Relaxed surfaces of Al3Pd2 (P-3m1)

Miller indices refer to the conventional cell with roughly a = 4.2 Å, c = 5.2 Å. A slab's termination, or an adsorbate's site, needn't be the most stable one. Unless it was free, the lattice is the bulk crystal's, which may come from another functional.

A (01-11) slab (15 Al and 10 Pd atoms), relaxed in r2SCAN:
25
Lattice="4.2226 0 0 -2.1113 6.3157 0 0 0 28.0695" pbc="T T F"
Al 2.111 3.703 7.53
Pd 0 5.055 7.689
Al 0 0.167 7.924
Pd 2.111 1.444 8.605
Al 0 2.901 9.018
Al 0 5.592 10.15
Pd 0 0.772 10.535
Al 2.111 2.163 11.017
Pd 0 3.51 11.589
Al 2.111 5.032 11.994
Al 0 1.337 13.093
Pd 2.111 2.863 13.5
Al 0 4.235 14.035
Pd 2.111 5.606 14.57
Al 2.111 0.817 14.977
Al 2.111 3.438 16.076
Pd 0 4.96 16.481
Al 2.111 6.306 17.052
Pd 2.111 1.382 17.535
Al 0 2.878 17.919
Al 0 5.568 19.051
Pd 0 0.709 19.464
Al 2.111 1.987 20.146
Pd 0 3.415 20.381
Al 2.111 4.767 20.539

A (11-20) slab (18 Al and 12 Pd atoms), relaxed in r2SCAN:
30
Lattice="5.1493 0 0 0 7.3137 0 0 0 24.8364" pbc="T T F"
Al 0 3.657 7.137
Al 3.331 1.148 7.218
Pd 0.786 1.239 7.215
Pd 4.363 6.075 7.215
Al 1.818 6.166 7.218
Al 1.817 2.436 9.225
Al 3.332 4.877 9.225
Al 0 0 9.252
Pd 4.328 2.456 9.305
Pd 0.822 4.858 9.305
Pd 0.811 1.22 11.363
Al 3.319 1.219 11.365
Al 0 3.657 11.379
Al 1.83 6.095 11.365
Pd 4.339 6.093 11.363
Al 0 0 13.457
Al 1.83 2.438 13.471
Pd 4.339 2.436 13.473
Pd 0.811 4.877 13.473
Al 3.319 4.876 13.471
Pd 0.822 1.201 15.531
Pd 4.328 6.113 15.531
Al 3.332 1.221 15.611
Al 0 3.657 15.585
Al 1.817 6.093 15.611
Pd 4.363 2.418 17.622
Al 1.818 2.509 17.618
Al 3.331 4.804 17.618
Pd 0.786 4.896 17.622
Al 0 0 17.7

A (10-10) slab (12 Al and 8 Pd atoms), relaxed in r2SCAN with the first 7 atoms held:
20
Lattice="4.2226 0 0 0 5.1493 0 0 0 27.6884" pbc="T T F"
Pd 0 0.807 12.016
Al 0 3.326 12.016
Al 2.111 1.824 13.235
Pd 2.111 4.342 13.235
Al 0 0 14.454
Pd 2.111 0.807 15.673
Al 2.111 3.326 15.673
Al 0 0.393 7.215
Pd 2.111 0.755 8.301
Al 2.111 3.27 8.474
Pd 0 4.321 9.553
Al 0 1.813 9.652
Al 2.111 0.003 10.774
Al 0 1.828 16.929
Pd 0 4.336 16.877
Al 2.111 5.118 18.075
Pd 0 0.841 19.33
Al 0 3.383 19.385
Al 2.111 1.827 20.263
Pd 2.111 4.331 20.384

A (0001) slab (9 Al and 6 Pd atoms), relaxed in r2SCAN:
15
Lattice="4.2226 0 0 -2.1113 3.6568 0 0 0 28.2257" pbc="T T F"
Al 0 2.438 7.23
Pd 2.111 1.219 8.099
Al 0 0 8.845
Pd 0 2.438 9.802
Al 2.111 1.219 10.746
Al 0 2.438 12.291
Pd 2.111 1.219 13.303
Al 0 0 14.113
Pd 0 2.438 14.923
Al 2.111 1.219 15.935
Al 0 2.438 17.479
Pd 2.111 1.219 18.424
Al 0 0 19.381
Pd 0 2.438 20.127
Al 2.111 1.219 20.995
